Relaxed crystal structures

Rb4RuH6 (Im-3m), relaxed in r2SCAN+rVV10:
{"group": "Im-3m", "cell": {"a": 8.046}, "sites": [["Rb", "8c", 0.25, 0.25, 0.25], ["Ru", "2a", 0, 0, 0], ["H", "12e", 0.2196, 0, 0]]}

Mg2RuH6 (Fm-3m), relaxed in r2SCAN+rVV10:
{"group": "Fm-3m", "cell": {"a": 6.587}, "sites": [["Mg", "8c", 0.25, 0.25, 0.25], ["Ru", "4a", 0, 0, 0], ["H", "24e", 0.2533, 0, 0]]}

RbAlH4 (I41/amd), relaxed in r2SCAN+rVV10:
{"group": "I4_1/amd", "origin": 2, "cell": {"a": 5.364, "c": 13.529}, "sites": [["Rb", "4a", 0, 0.75, 0.125], ["Al", "4b", 0, 0.25, 0.375], ["H", "16h", 0, 0.001, 0.692]]}

Li4RuH6 (Im-3m), relaxed in r2SCAN+rVV10:
{"group": "Im-3m", "cell": {"a": 5.925}, "sites": [["Li", "8c", 0.25, 0.25, 0.25], ["Ru", "2a", 0, 0, 0], ["H", "12e", 0.2884, 0, 0]]}

Li2RuH8 (I-42m), relaxed in r2SCAN+rVV10:
{"group": "I-42m", "cell": {"a": 4.978, "c": 7.028}, "sites": [["Li", "4d", 0, 0.5, 0.25], ["Ru", "2a", 0, 0, 0], ["H", "8i", 0.1317, 0.1317, 0.1882], ["H", "8i", 0.2269, 0.2269, 0.9436]]}

Li2RuH8 (Cm), relaxed in r2SCAN+rVV10:
{"group": "Cm", "cell": {"a": 6.951, "b": 7.055, "c": 4.939, "beta": 133.77}, "sites": [["Ru", "2a", 0, 0, 0], ["Li", "4b", 0.5433, 0.2706, 0.553], ["H", "2a", 0.8788, 0, 0.1889], ["H", "2a", 0.68, 0, 0.7194], ["H", "2a", 0.2496, 0, 1.0231], ["H", "2a", 0.8647, 0, 0.5698], ["H", "4b", 0.2117, 0.1335, 0.3627], ["H", "4b", 0.4443, 0.2734, 0.8923]]}

RbBe3H7 (P3m1), relaxed in r2SCAN+rVV10:
{"group": "P3m1", "cell": {"a": 5.052, "c": 5.455}, "sites": [["Rb", "1a", 0, 0, 0], ["Be", "3d", 0.5094, 0.4906, 0.4415], ["H", "1b", "1/3", "2/3", 0.5612], ["H", "3d", 0.4949, 0.5051, 0.1951], ["H", "3d", 0.8226, 0.1774, 0.5491]]}

RbBe3H7 (P1), relaxed in r2SCAN+rVV10:
{"group": "P1", "cell": {"a": 4.597, "b": 4.662, "c": 6.297, "alpha": 111.39, "beta": 68.08, "gamma": 89.78}, "sites": [["Rb", "1a", 0.781, 0.766, 0.5], ["Be", "1a", 0.0438, -0.0117, -0.0027], ["Be", "1a", 0.4075, 0.2061, 0.2579], ["Be", "1a", 0.1059, 0.3695, 0.734], ["H", "1a", 0.1548, 0.0531, 0.1936], ["H", "1a", 0.7073, -0.0121, 0.0944], ["H", "1a", 0.1602, 0.1929, 0.8717], ["H", "1a", 0.2028, 0.6741, 0.8272], ["H", "1a", 0.4063, 0.5048, 0.2658], ["H", "1a", 0.3666, 0.1907, 0.4944], ["H", "1a", 0.8133, 0.3744, 0.7235]]}

MgRuH8 (I-4), relaxed in r2SCAN+rVV10:
{"group": "I-4", "cell": {"a": 5.515, "c": 5.219}, "sites": [["Ru", "2a", 0, 0, 0], ["Mg", "2d", 0, 0.5, 0.75], ["H", "8g", 0.1246, 0.0367, 0.2781], ["H", "8g", 0.2878, 0.0525, -0.0702]]}

Li2RuH8 (P1), relaxed in r2SCAN+rVV10:
{"group": "P1", "cell": {"a": 4.887, "b": 5.308, "c": 4.706, "alpha": 120.38, "beta": 63.99, "gamma": 121.5}, "sites": [["Ru", "1a", 0, 0, 0], ["Li", "1a", 0.3337, 0.9658, 0.3142], ["Li", "1a", 0.8435, 0.2887, 0.7281], ["H", "1a", 0.2312, 0.2684, 0.2752], ["H", "1a", 0.7016, 0.8991, 0.3118], ["H", "1a", 0.209, 0.2578, 0.8069], ["H", "1a", 0.8624, 0.7192, 0.6444], ["H", "1a", 0.3388, -0.0599, 0.7525], ["H", "1a", 0.6815, 0.7648, 0.8053], ["H", "1a", -0.1739, 0.2571, 0.1809], ["H", "1a", 0.9976, 0.7156, 0.0507]]}

RbBe3H7 (C2), relaxed in r2SCAN:
{"group": "C2", "cell": {"a": 6.626, "b": 6.576, "c": 6.313, "beta": 121.14}, "sites": [["Rb", "2a", 0, 0, 0], ["Be", "2b", 0, 0.2284, 0.5], ["Be", "4c", 0.083, 0.5235, 0.2362], ["H", "2a", 0, 0.4216, 0], ["H", "4c", 0.0663, 0.6734, 0.7749], ["H", "4c", 0.102, 0.3429, 0.3845], ["H", "4c", 0.1757, 0.0917, 0.6804]]}
